Relaxed structures from a DFT study of these cases:
- a 2-atom In cluster on α-cristobalite SiO2(101) with 4.9 F per nm²
- a single In adatom on α-cristobalite SiO2(101) with 4.9 F per nm²
- a 3-atom In cluster on α-cristobalite SiO2(101) with 4.9 F per nm²
- a 4-atom In cluster on α-cristobalite SiO2(101) with 4.9 F per nm²
- a 5-atom In cluster on α-cristobalite SiO2(101) with 4.9 F per nm²
- a 6-atom In cluster on α-cristobalite SiO2(101) with 4.9 F per nm²

They can include metastable forms and reference structures, such as a clean host or a free molecule. Learned potentials proposed many of the starting structures, and made any amorphous part.

A slab (F8H8In5O56Si32, net moment 1 μB), relaxed in r2SCAN+rVV10 with the first 40 atoms held:
109
Lattice="12.8567 0 0 -2.0524 12.6918 0 0 0 26.7" pbc="T T F"
H 7.08 2.814 2
H 3.353 5.987 2
H -0.375 9.16 2
H 8.755 12.333 2
H 1.73 0.184 2.474
H 10.859 3.357 2.474
H 7.132 6.53 2.474
H 3.405 9.703 2.474
O 5.86 1.102 3.332
O 2.133 4.275 3.332
O 11.262 7.448 3.332
O 7.535 10.621 3.332
Si 6.589 2.542 3.355
Si 2.862 5.715 3.355
Si -0.866 8.888 3.355
Si 8.264 12.061 3.355
Si 2.254 0.294 3.843
O 9.267 0.518 3.774
Si 11.383 3.467 3.843
O 5.539 3.691 3.774
Si 7.656 6.64 3.843
O 1.812 6.864 3.774
Si 3.929 9.813 3.843
O 10.941 10.037 3.774
O 0 2.816 3.898
O 9.129 5.989 3.898
O 5.402 9.162 3.898
O 1.675 12.335 3.898
Si 5.232 0.017 4.345
O 2.383 1.84 4.29
Si 1.505 3.19 4.345
O 11.512 5.013 4.29
Si 10.634 6.363 4.345
O 7.785 8.186 4.29
Si 6.907 9.536 4.345
O 4.058 11.359 4.29
O 7.806 2.578 4.414
O 4.078 5.75 4.414
O 0.351 8.923 4.414
O 9.48 12.096 4.414
Si 9.103 1.718 4.847
Si 5.376 4.891 4.845
Si 1.649 8.064 4.845
Si 10.779 11.237 4.849
O 10.408 2.673 4.867
O 6.68 5.847 4.867
O 2.953 9.02 4.867
O -0.774 12.193 4.866
O 5.266 0.651 5.833
O 1.541 3.832 5.828
O 10.668 6.99 5.833
O 6.933 10.164 5.835
O 8.893 1.126 6.332
O 5.172 4.297 6.332
O 1.442 7.467 6.329
O 10.588 10.651 6.339
Si 4.711 0.37 7.32
O 0.232 2.107 7.269
Si 0.97 3.544 7.309
O 9.358 5.285 7.321
Si 10.105 6.719 7.32
O 5.632 8.457 7.324
Si 6.377 9.892 7.324
O 1.919 11.624 7.305
O 3.658 1.52 7.735
O -0.073 4.7 7.729
O 9.061 7.882 7.714
O 5.333 11.052 7.734
Si 9.506 1.28 7.822
Si 5.78 4.451 7.822
Si 2.054 7.616 7.818
Si -1.671 10.811 7.837
O 10.976 0.619 7.884
O 7.249 3.787 7.896
O 3.523 6.954 7.887
O -0.198 10.154 7.921
O 9.653 2.834 8.236
O 5.927 6.005 8.239
O 2.204 9.171 8.229
O -1.53 12.369 8.242
Si 12.484 1.01 8.286
Si 8.757 4.167 8.312
Si 5.029 7.336 8.31
Si 1.321 10.511 8.302
O 5.916 0.41 8.391
O 2.178 3.57 8.382
O 11.316 6.756 8.386
O 7.59 9.933 8.386
O 8.524 0.51 8.839
Si 3.491 2.733 8.787
O 4.79 3.679 8.831
Si -0.235 5.905 8.794
O 1.068 6.847 8.832
Si 8.898 9.082 8.784
O 10.198 10.022 8.831
Si 5.173 12.254 8.8
F 12.528 1.649 9.724
F 8.793 4.731 9.779
F 5.058 7.9 9.778
F 1.417 11.086 9.769
F 3.283 2.147 10.231
F -0.441 5.314 10.23
F 8.68 8.457 10.209
F 4.962 11.662 10.236
In 0.587 0.344 12.585
In 1.586 12.425 12.569
In 8.663 12.328 12.739
In -0.73 10.332 12.779
In 9.403 9.61 13.04

A slab (F8H8In5O56Si32, net moment 1 μB), relaxed in r2SCAN+rVV10 with the first 40 atoms held:
109
Lattice="12.8567 0 0 -2.0524 12.6918 0 0 0 26.7" pbc="T T F"
H 7.08 2.814 2
H 3.353 5.987 2
H -0.375 9.16 2
H 8.755 12.333 2
H 1.73 0.184 2.474
H 10.859 3.357 2.474
H 7.132 6.53 2.474
H 3.405 9.703 2.474
O 5.86 1.102 3.332
O 2.133 4.275 3.332
O 11.262 7.448 3.332
O 7.535 10.621 3.332
Si 6.589 2.542 3.355
Si 2.862 5.715 3.355
Si -0.866 8.888 3.355
Si 8.264 12.061 3.355
Si 2.254 0.294 3.843
O 9.267 0.518 3.774
Si 11.383 3.467 3.843
O 5.539 3.691 3.774
Si 7.656 6.64 3.843
O 1.812 6.864 3.774
Si 3.929 9.813 3.843
O 10.941 10.037 3.774
O 0 2.816 3.898
O 9.129 5.989 3.898
O 5.402 9.162 3.898
O 1.675 12.335 3.898
Si 5.232 0.017 4.345
O 2.383 1.84 4.29
Si 1.505 3.19 4.345
O 11.512 5.013 4.29
Si 10.634 6.363 4.345
O 7.785 8.186 4.29
Si 6.907 9.536 4.345
O 4.058 11.359 4.29
O 7.806 2.578 4.414
O 4.078 5.75 4.414
O 0.351 8.923 4.414
O 9.48 12.096 4.414
Si 9.103 1.719 4.846
Si 5.376 4.892 4.845
Si 1.649 8.065 4.846
Si 10.779 11.238 4.847
O 10.408 2.674 4.866
O 6.68 5.846 4.866
O 2.954 9.018 4.865
O -0.775 12.194 4.865
O 5.27 0.662 5.826
O 1.531 3.813 5.836
O 10.661 6.988 5.836
O 6.933 10.161 5.835
O 8.9 1.123 6.33
O 5.17 4.298 6.33
O 1.447 7.474 6.332
O 10.583 10.647 6.333
O 1.908 11.608 7.234
Si 4.693 0.356 7.301
O 0.211 2.109 7.314
Si 0.966 3.537 7.321
O 9.353 5.276 7.31
Si 10.099 6.71 7.322
O 5.639 8.44 7.314
Si 6.372 9.88 7.321
O 3.64 1.504 7.723
O -0.074 4.7 7.728
O 9.052 7.867 7.731
O 5.324 11.034 7.731
Si 9.495 1.273 7.827
Si 5.77 4.441 7.825
Si 2.051 7.626 7.826
Si -1.673 10.802 7.829
O 10.964 0.611 7.91
O 7.242 3.784 7.896
O 3.52 6.964 7.899
O -0.2 10.149 7.902
O 9.641 2.827 8.244
O 2.197 9.181 8.237
O -1.536 12.357 8.241
Si 12.474 0.994 8.315
Si 8.751 4.163 8.307
O 5.912 5.992 8.252
Si 5.029 7.334 8.315
Si 1.317 10.525 8.277
O 5.891 0.382 8.382
O 2.177 3.561 8.388
O 11.305 6.74 8.393
O 7.582 9.919 8.388
O 8.498 0.501 8.827
Si 3.483 2.709 8.788
O 4.784 3.654 8.824
Si -0.236 5.903 8.794
O 1.068 6.838 8.827
Si 8.892 9.075 8.79
O 10.185 10.025 8.823
Si 5.152 12.239 8.793
F 1.425 11.191 9.702
F 12.523 1.573 9.776
F 8.792 4.74 9.77
F 5.078 7.91 9.777
F 3.281 2.117 10.227
F -0.437 5.289 10.227
F 8.679 8.481 10.23
F 4.952 11.651 10.232
In -1.367 9.898 12.229
In 0.751 8.068 12.404
In 10.675 6.976 12.496
In 0.222 12.194 12.71
In 2.396 10.321 12.877

A slab (F8H8In5O56Si32, net moment 1 μB), relaxed in r2SCAN+rVV10 with the first 40 atoms held:
109
Lattice="12.8567 0 0 -2.0524 12.6918 0 0 0 26.7" pbc="T T F"
H 7.08 2.814 2
H 3.353 5.987 2
H -0.375 9.16 2
H 8.755 12.333 2
H 1.73 0.184 2.474
H 10.859 3.357 2.474
H 7.132 6.53 2.474
H 3.405 9.703 2.474
O 5.86 1.102 3.332
O 2.133 4.275 3.332
O 11.262 7.448 3.332
O 7.535 10.621 3.332
Si 6.589 2.542 3.355
Si 2.862 5.715 3.355
Si -0.866 8.888 3.355
Si 8.264 12.061 3.355
Si 2.254 0.294 3.843
O 9.267 0.518 3.774
Si 11.383 3.467 3.843
O 5.539 3.691 3.774
Si 7.656 6.64 3.843
O 1.812 6.864 3.774
Si 3.929 9.813 3.843
O 10.941 10.037 3.774
O 0 2.816 3.898
O 9.129 5.989 3.898
O 5.402 9.162 3.898
O 1.675 12.335 3.898
Si 5.232 0.017 4.345
O 2.383 1.84 4.29
Si 1.505 3.19 4.345
O 11.512 5.013 4.29
Si 10.634 6.363 4.345
O 7.785 8.186 4.29
Si 6.907 9.536 4.345
O 4.058 11.359 4.29
O 7.806 2.578 4.414
O 4.078 5.75 4.414
O 0.351 8.923 4.414
O 9.48 12.096 4.414
Si 9.105 1.72 4.846
Si 5.376 4.892 4.845
Si 1.649 8.065 4.845
Si 10.778 11.238 4.845
O 10.408 2.674 4.864
O 6.679 5.847 4.865
O 2.953 9.019 4.865
O -0.774 12.191 4.864
O 5.26 0.638 5.837
O 1.544 3.829 5.829
O 10.661 6.984 5.837
O 6.931 10.159 5.836
O 8.906 1.129 6.331
O 5.171 4.299 6.33
O 1.444 7.473 6.329
O 10.574 10.649 6.331
O 0.236 2.076 7.234
Si 4.697 0.347 7.32
Si 0.968 3.517 7.302
O 9.344 5.264 7.299
Si 10.095 6.695 7.32
O 5.632 8.432 7.303
Si 6.374 9.869 7.322
O 1.91 11.6 7.302
O 3.647 1.499 7.732
O -0.086 4.662 7.725
O 9.054 7.853 7.735
O 5.322 11.018 7.74
Si 9.502 1.276 7.829
Si 5.765 4.439 7.827
Si 2.041 7.61 7.825
Si -1.683 10.791 7.826
O 10.976 0.626 7.901
O 7.234 3.779 7.905
O 3.513 6.955 7.897
O -0.212 10.132 7.895
O -1.539 12.345 8.249
Si 12.493 0.999 8.276
O 9.637 2.828 8.253
Si 8.744 4.162 8.311
O 5.907 5.99 8.256
Si 5.023 7.331 8.308
O 2.178 9.159 8.261
Si 1.297 10.502 8.309
O 5.902 0.381 8.391
O 2.163 3.538 8.386
O 11.304 6.712 8.389
O 7.582 9.9 8.388
O 8.506 0.49 8.814
Si 3.478 2.704 8.794
O 4.77 3.66 8.823
Si -0.243 5.867 8.789
O 1.054 6.816 8.818
Si 8.892 9.059 8.799
O 10.195 9.998 8.822
Si 5.163 12.232 8.792
F -0.261 1.663 9.703
F 8.788 4.756 9.765
F 5.063 7.917 9.766
F 1.342 11.091 9.767
F 3.283 2.119 10.234
F -0.432 5.278 10.229
F 8.691 8.461 10.234
F 4.953 11.649 10.236
In 8.748 11.837 11.923
In 9.836 1.789 12.388
In -1.406 12.388 12.582
In -0.289 2.413 12.899
In 6.125 12.029 13.297

A slab (F8H8In5O56Si32, net moment 1 μB), relaxed in r2SCAN+rVV10 with the first 40 atoms held:
109
Lattice="12.8567 0 0 -2.0524 12.6918 0 0 0 26.7" pbc="T T F"
H 7.08 2.814 2
H 3.353 5.987 2
H -0.375 9.16 2
H 8.755 12.333 2
H 1.73 0.184 2.474
H 10.859 3.357 2.474
H 7.132 6.53 2.474
H 3.405 9.703 2.474
O 5.86 1.102 3.332
O 2.133 4.275 3.332
O 11.262 7.448 3.332
O 7.535 10.621 3.332
Si 6.589 2.542 3.355
Si 2.862 5.715 3.355
Si -0.866 8.888 3.355
Si 8.264 12.061 3.355
Si 2.254 0.294 3.843
O 9.267 0.518 3.774
Si 11.383 3.467 3.843
O 5.539 3.691 3.774
Si 7.656 6.64 3.843
O 1.812 6.864 3.774
Si 3.929 9.813 3.843
O 10.941 10.037 3.774
O 0 2.816 3.898
O 9.129 5.989 3.898
O 5.402 9.162 3.898
O 1.675 12.335 3.898
Si 5.232 0.017 4.345
O 2.383 1.84 4.29
Si 1.505 3.19 4.345
O 11.512 5.013 4.29
Si 10.634 6.363 4.345
O 7.785 8.186 4.29
Si 6.907 9.536 4.345
O 4.058 11.359 4.29
O 7.806 2.578 4.414
O 4.078 5.75 4.414
O 0.351 8.923 4.414
O 9.48 12.096 4.414
Si 9.104 1.718 4.847
Si 5.376 4.892 4.847
Si 1.649 8.064 4.848
Si 10.778 11.237 4.846
O 10.408 2.673 4.867
O 6.681 5.846 4.867
O 2.953 9.02 4.867
O -0.774 12.193 4.867
O 5.279 0.644 5.832
O 1.53 3.823 5.832
O 10.662 6.991 5.834
O 6.936 10.176 5.829
O 8.9 1.128 6.334
O 5.173 4.308 6.338
O 1.447 7.473 6.335
O 10.574 10.644 6.332
Si 4.706 0.371 7.312
O 0.222 2.12 7.317
Si 0.964 3.555 7.318
O 9.363 5.286 7.325
Si 10.102 6.723 7.324
O 5.632 8.457 7.289
Si 6.37 9.896 7.315
O 1.893 11.638 7.311
O 3.665 1.548 7.684
O -0.071 4.717 7.731
O 9.058 7.885 7.726
O 5.321 11.051 7.728
Si 9.502 1.279 7.828
Si 5.781 4.47 7.829
Si 2.05 7.633 7.829
Si -1.68 10.803 7.824
O 10.975 0.622 7.904
O 7.247 3.807 7.909
O 3.521 6.975 7.904
O -0.211 10.139 7.903
O 9.644 2.833 8.246
O 2.195 9.19 8.237
O -1.528 12.359 8.232
Si 12.484 1 8.311
Si 8.76 4.173 8.324
O 5.916 6.02 8.256
Si 5.03 7.363 8.309
Si 1.298 10.521 8.309
O 5.902 0.408 8.393
O 2.181 3.587 8.381
O 11.314 6.769 8.388
O 7.579 9.931 8.383
O 8.521 0.494 8.831
Si 3.491 2.738 8.754
O 4.789 3.684 8.837
Si -0.237 5.92 8.8
O 1.061 6.866 8.839
Si 8.888 9.086 8.793
O 10.186 10.037 8.835
Si 5.161 12.252 8.8
F 12.541 1.568 9.777
F 8.815 4.751 9.785
F 5.09 7.981 9.752
F 1.345 11.098 9.772
F 3.285 2.091 10.179
F -0.451 5.321 10.232
F 8.683 8.493 10.227
F 4.949 11.648 10.23
In 6.522 2.507 11.728
In 4.601 5.222 11.953
In 2.253 3.602 12.577
In 3.933 1.515 13.749
In 5.806 3.724 14.158

A slab (F8H8In5O56Si32, net moment 1 μB), relaxed in r2SCAN+rVV10 with the first 40 atoms held:
109
Lattice="12.8567 0 0 -2.0524 12.6918 0 0 0 26.7" pbc="T T F"
H 7.08 2.814 2
H 3.353 5.987 2
H -0.375 9.16 2
H 8.755 12.333 2
H 1.73 0.184 2.474
H 10.859 3.357 2.474
H 7.132 6.53 2.474
H 3.405 9.703 2.474
O 5.86 1.102 3.332
O 2.133 4.275 3.332
O 11.262 7.448 3.332
O 7.535 10.621 3.332
Si 6.589 2.542 3.355
Si 2.862 5.715 3.355
Si -0.866 8.888 3.355
Si 8.264 12.061 3.355
Si 2.254 0.294 3.843
O 9.267 0.518 3.774
Si 11.383 3.467 3.843
O 5.539 3.691 3.774
Si 7.656 6.64 3.843
O 1.812 6.864 3.774
Si 3.929 9.813 3.843
O 10.941 10.037 3.774
O 0 2.816 3.898
O 9.129 5.989 3.898
O 5.402 9.162 3.898
O 1.675 12.335 3.898
Si 5.232 0.017 4.345
O 2.383 1.84 4.29
Si 1.505 3.19 4.345
O 11.512 5.013 4.29
Si 10.634 6.363 4.345
O 7.785 8.186 4.29
Si 6.907 9.536 4.345
O 4.058 11.359 4.29
O 7.806 2.578 4.414
O 4.078 5.75 4.414
O 0.351 8.923 4.414
O 9.48 12.096 4.414
Si 9.104 1.718 4.847
Si 5.376 4.891 4.847
Si 1.649 8.064 4.846
Si 10.779 11.238 4.845
O 10.408 2.674 4.867
O 6.68 5.846 4.867
O 2.953 9.021 4.867
O -0.774 12.193 4.866
O 5.274 0.66 5.828
O 1.528 3.818 5.834
O 10.66 6.99 5.835
O 6.94 10.163 5.834
O 8.903 1.123 6.333
O 5.171 4.298 6.333
O 1.446 7.472 6.331
O 10.578 10.646 6.33
Si 4.7 0.37 7.306
O 0.216 2.119 7.325
Si 0.966 3.551 7.324
O 9.361 5.286 7.329
Si 10.105 6.721 7.326
O 5.639 8.449 7.316
Si 6.38 9.885 7.321
O 1.903 11.626 7.259
O 3.651 1.522 7.722
O -0.071 4.714 7.734
O 9.06 7.881 7.732
O 5.33 11.044 7.719
Si 9.503 1.277 7.828
Si 5.778 4.448 7.826
Si 2.055 7.624 7.822
Si -1.679 10.806 7.824
O 10.972 0.615 7.913
O 7.248 3.787 7.894
O 3.525 6.965 7.893
O -0.205 10.145 7.897
O 9.648 2.831 8.241
O 5.921 6 8.248
O 2.203 9.185 8.222
O -1.525 12.361 8.232
Si 12.482 0.998 8.319
Si 8.755 4.167 8.316
Si 5.033 7.338 8.313
Si 1.312 10.519 8.265
O 5.895 0.387 8.39
O 2.185 3.581 8.382
O 11.318 6.765 8.387
O 7.583 9.928 8.393
O 8.506 0.507 8.832
Si 3.488 2.728 8.785
O 4.792 3.666 8.833
Si -0.234 5.917 8.804
O 1.073 6.852 8.832
Si 8.894 9.083 8.8
O 10.187 10.037 8.826
Si 5.162 12.243 8.786
F 1.393 11.137 9.719
F 12.536 1.56 9.786
F 8.789 4.727 9.783
F 5.072 7.915 9.775
F 3.27 2.123 10.218
F -0.443 5.317 10.235
F 8.691 8.489 10.234
F 4.954 11.634 10.218
In -0.37 9.301 11.698
In 2.374 9.177 12.641
In 2.565 12.588 12.601
In -0.786 11.97 12.755
In 1.297 11.067 14.601

A slab (F8H8In5O56Si32, net moment 1 μB), relaxed in PBEsol with the first 40 atoms held:
109
Lattice="12.8567 0 0 -2.0524 12.6918 0 0 0 26.7" pbc="T T F"
H 7.08 2.814 2
H 3.353 5.987 2
H -0.375 9.16 2
H 8.755 12.333 2
H 1.73 0.184 2.474
H 10.859 3.357 2.474
H 7.132 6.53 2.474
H 3.405 9.703 2.474
O 5.86 1.102 3.332
O 2.133 4.275 3.332
O 11.262 7.448 3.332
O 7.535 10.621 3.332
Si 6.589 2.542 3.355
Si 2.862 5.715 3.355
Si -0.866 8.888 3.355
Si 8.264 12.061 3.355
Si 2.254 0.294 3.843
O 9.267 0.518 3.774
Si 11.383 3.467 3.843
O 5.539 3.691 3.774
Si 7.656 6.64 3.843
O 1.812 6.864 3.774
Si 3.929 9.813 3.843
O 10.941 10.037 3.774
O 0 2.816 3.898
O 9.129 5.989 3.898
O 5.402 9.162 3.898
O 1.675 12.335 3.898
Si 5.232 0.017 4.345
O 2.383 1.84 4.29
Si 1.505 3.19 4.345
O 11.512 5.013 4.29
Si 10.634 6.363 4.345
O 7.785 8.186 4.29
Si 6.907 9.536 4.345
O 4.058 11.359 4.29
O 7.806 2.578 4.414
O 4.078 5.75 4.414
O 0.351 8.923 4.414
O 9.48 12.096 4.414
Si 9.106 1.718 4.858
O 10.414 2.675 4.883
Si 5.379 4.891 4.858
O 6.687 5.848 4.883
Si 1.652 8.064 4.859
O 2.96 9.02 4.882
Si 10.782 11.237 4.86
O -0.769 12.195 4.881
O 5.269 0.651 5.841
O 1.533 3.81 5.847
O 10.663 6.983 5.847
O 6.936 10.156 5.847
O 8.901 1.13 6.354
O 5.173 4.303 6.354
O 1.448 7.479 6.357
O 10.582 10.65 6.357
Si 4.703 0.364 7.332
Si 0.975 3.546 7.345
Si 10.109 6.72 7.346
Si 6.383 9.888 7.347
O 1.905 11.617 7.303
O 0.211 2.117 7.357
O 9.354 5.285 7.36
O 5.64 8.448 7.361
O 3.649 1.523 7.746
O -0.066 4.718 7.75
O 9.061 7.888 7.749
O 5.332 11.052 7.751
O 10.971 0.602 7.94
Si 9.504 1.283 7.855
O 7.25 3.775 7.93
Si 5.779 4.45 7.854
O 3.526 6.955 7.932
Si 2.057 7.635 7.857
O -0.199 10.134 7.94
Si -1.668 10.809 7.859
O 9.666 2.837 8.286
O 5.936 6.002 8.294
O 2.218 9.189 8.285
Si 1.315 10.526 8.346
O -1.514 12.365 8.282
O 5.904 0.408 8.418
Si 12.478 0.999 8.364
O 2.187 3.586 8.42
Si 8.756 4.168 8.362
O 11.318 6.77 8.423
Si 5.033 7.338 8.367
O 7.593 9.945 8.422
Si 3.493 2.722 8.826
Si -0.228 5.916 8.831
Si 8.902 9.087 8.828
Si 5.164 12.25 8.829
O 8.512 0.519 8.877
O 4.797 3.672 8.874
O 1.077 6.861 8.882
O 10.199 10.041 8.88
F 12.515 1.562 9.84
F 8.787 4.728 9.84
F 5.069 7.9 9.843
F 1.392 11.148 9.798
F 3.283 2.131 10.271
F -0.442 5.306 10.273
F 8.685 8.485 10.272
F 4.96 11.659 10.275
In -1.421 9.81 12.652
In 10.629 6.901 12.841
In 0.701 7.975 12.823
In 0.181 12.084 13.14
In 2.348 10.215 13.296

A slab (F8H8In5O56Si32, net moment 1 μB), relaxed in rev-vdW-DF2 with the first 40 atoms held:
109
Lattice="12.8567 0 0 -2.0524 12.6918 0 0 0 26.7" pbc="T T F"
H 7.08 2.814 2
H 3.353 5.987 2
H -0.375 9.16 2
H 8.755 12.333 2
H 1.73 0.184 2.474
H 10.859 3.357 2.474
H 7.132 6.53 2.474
H 3.405 9.703 2.474
O 5.86 1.102 3.332
O 2.133 4.275 3.332
O 11.262 7.448 3.332
O 7.535 10.621 3.332
Si 6.589 2.542 3.355
Si 2.862 5.715 3.355
Si -0.866 8.888 3.355
Si 8.264 12.061 3.355
Si 2.254 0.294 3.843
O 9.267 0.518 3.774
Si 11.383 3.467 3.843
O 5.539 3.691 3.774
Si 7.656 6.64 3.843
O 1.812 6.864 3.774
Si 3.929 9.813 3.843
O 10.941 10.037 3.774
O 0 2.816 3.898
O 9.129 5.989 3.898
O 5.402 9.162 3.898
O 1.675 12.335 3.898
Si 5.232 0.017 4.345
O 2.383 1.84 4.29
Si 1.505 3.19 4.345
O 11.512 5.013 4.29
Si 10.634 6.363 4.345
O 7.785 8.186 4.29
Si 6.907 9.536 4.345
O 4.058 11.359 4.29
O 7.806 2.578 4.414
O 4.078 5.75 4.414
O 0.351 8.923 4.414
O 9.48 12.096 4.414
Si 9.105 1.715 4.864
O 10.415 2.675 4.893
Si 5.377 4.888 4.864
O 6.688 5.847 4.893
Si 1.65 8.061 4.865
O 2.962 9.02 4.891
Si 10.78 11.234 4.866
O -0.767 12.194 4.891
O 5.268 0.663 5.841
O 1.535 3.819 5.847
O 10.663 6.994 5.847
O 6.934 10.168 5.847
O 8.892 1.111 6.357
O 5.162 4.286 6.356
O 1.438 7.459 6.358
O 10.568 10.633 6.359
Si 4.681 0.36 7.324
O 0.205 2.096 7.328
Si 0.955 3.54 7.337
O 9.345 5.266 7.328
Si 10.087 6.714 7.339
O 5.628 8.432 7.331
Si 6.36 9.884 7.338
O 1.895 11.6 7.269
O 3.613 1.512 7.74
O -0.104 4.705 7.735
O 9.023 7.872 7.742
O 5.294 11.04 7.743
O 10.969 0.57 7.943
Si 9.5 1.257 7.861
O 7.245 3.743 7.931
Si 5.774 4.427 7.859
O 3.522 6.921 7.934
Si 2.052 7.609 7.861
O -0.202 10.098 7.931
Si -1.673 10.781 7.862
O 9.672 2.818 8.285
Si 8.757 4.15 8.347
O 5.943 5.984 8.292
O 2.226 9.17 8.279
Si 1.315 10.508 8.323
O -1.506 12.343 8.282
O 5.874 0.402 8.427
Si 12.483 0.98 8.351
O 2.157 3.581 8.429
O 11.288 6.761 8.433
Si 5.034 7.322 8.353
O 7.564 9.941 8.427
Si 3.465 2.711 8.829
Si -0.255 5.899 8.829
Si 8.871 9.073 8.828
Si 5.136 12.237 8.832
O 8.496 0.498 8.88
O 4.779 3.653 8.877
O 1.06 6.836 8.882
O 10.182 10.016 8.88
F 12.527 1.569 9.823
F 8.796 4.736 9.821
F 5.078 7.91 9.825
F 1.398 11.162 9.768
F 3.256 2.106 10.275
F -0.467 5.265 10.268
F 8.648 8.459 10.273
F 4.932 11.631 10.278
In -1.367 9.93 12.417
In 0.801 8.081 12.557
In 10.652 6.965 12.745
In 0.272 12.246 12.924
In 2.508 10.348 13.046

A slab (F8H8In5O56Si32, net moment 1 μB), relaxed in PBEsol with the first 40 atoms held:
109
Lattice="12.8567 0 0 -2.0524 12.6918 0 0 0 26.7" pbc="T T F"
H 7.08 2.814 2
H 3.353 5.987 2
H -0.375 9.16 2
H 8.755 12.333 2
H 1.73 0.184 2.474
H 10.859 3.357 2.474
H 7.132 6.53 2.474
H 3.405 9.703 2.474
O 5.86 1.102 3.332
O 2.133 4.275 3.332
O 11.262 7.448 3.332
O 7.535 10.621 3.332
Si 6.589 2.542 3.355
Si 2.862 5.715 3.355
Si -0.866 8.888 3.355
Si 8.264 12.061 3.355
Si 2.254 0.294 3.843
O 9.267 0.518 3.774
Si 11.383 3.467 3.843
O 5.539 3.691 3.774
Si 7.656 6.64 3.843
O 1.812 6.864 3.774
Si 3.929 9.813 3.843
O 10.941 10.037 3.774
O 0 2.816 3.898
O 9.129 5.989 3.898
O 5.402 9.162 3.898
O 1.675 12.335 3.898
Si 5.232 0.017 4.345
O 2.383 1.84 4.29
Si 1.505 3.19 4.345
O 11.512 5.013 4.29
Si 10.634 6.363 4.345
O 7.785 8.186 4.29
Si 6.907 9.536 4.345
O 4.058 11.359 4.29
O 7.806 2.578 4.414
O 4.078 5.75 4.414
O 0.351 8.923 4.414
O 9.48 12.096 4.414
Si 9.107 1.718 4.858
O 10.414 2.675 4.882
Si 5.379 4.891 4.86
O 6.687 5.848 4.883
Si 1.652 8.064 4.859
O 2.959 9.022 4.882
Si 10.781 11.237 4.858
O -0.768 12.195 4.882
O 5.27 0.637 5.846
O 1.533 3.813 5.846
O 10.663 6.983 5.847
O 6.937 10.163 5.844
O 8.903 1.131 6.354
O 5.176 4.311 6.361
O 1.45 7.479 6.355
O 10.578 10.651 6.354
Si 4.711 0.377 7.343
Si 0.977 3.557 7.345
Si 10.111 6.724 7.348
O 5.632 8.458 7.344
Si 6.38 9.896 7.342
O 0.226 2.122 7.365
O 9.362 5.287 7.366
O 1.889 11.643 7.358
O 3.67 1.558 7.726
O -0.063 4.729 7.748
O 9.064 7.894 7.746
O 5.328 11.06 7.748
O 10.981 0.61 7.93
Si 9.511 1.285 7.855
O 7.255 3.791 7.935
Si 5.788 4.47 7.86
O 3.525 6.962 7.933
Si 2.057 7.639 7.856
O -0.206 10.128 7.935
Si -1.674 10.809 7.854
O 9.669 2.839 8.283
O 5.94 6.022 8.294
O 2.217 9.197 8.275
O -1.509 12.365 8.276
O 5.915 0.423 8.424
Si 12.486 1.001 8.364
O 2.195 3.607 8.414
Si 8.764 4.172 8.372
O 11.323 6.781 8.42
Si 5.031 7.356 8.364
O 7.589 9.945 8.418
Si 1.3 10.521 8.362
Si 3.501 2.747 8.811
Si -0.228 5.922 8.834
Si 8.897 9.088 8.83
Si 5.172 12.255 8.834
O 8.53 0.508 8.876
O 4.805 3.695 8.889
O 1.07 6.879 8.883
O 10.194 10.048 8.88
F 12.524 1.553 9.844
F 8.804 4.733 9.848
F 5.073 7.942 9.829
F 1.338 11.081 9.839
F 3.29 2.122 10.249
F -0.442 5.321 10.273
F 8.689 8.493 10.272
F 4.959 11.652 10.273
In 6.548 2.409 12.124
In 4.653 5.149 12.336
In 2.374 3.512 13.049
In 4.022 1.54 14.384
In 5.96 3.707 14.529
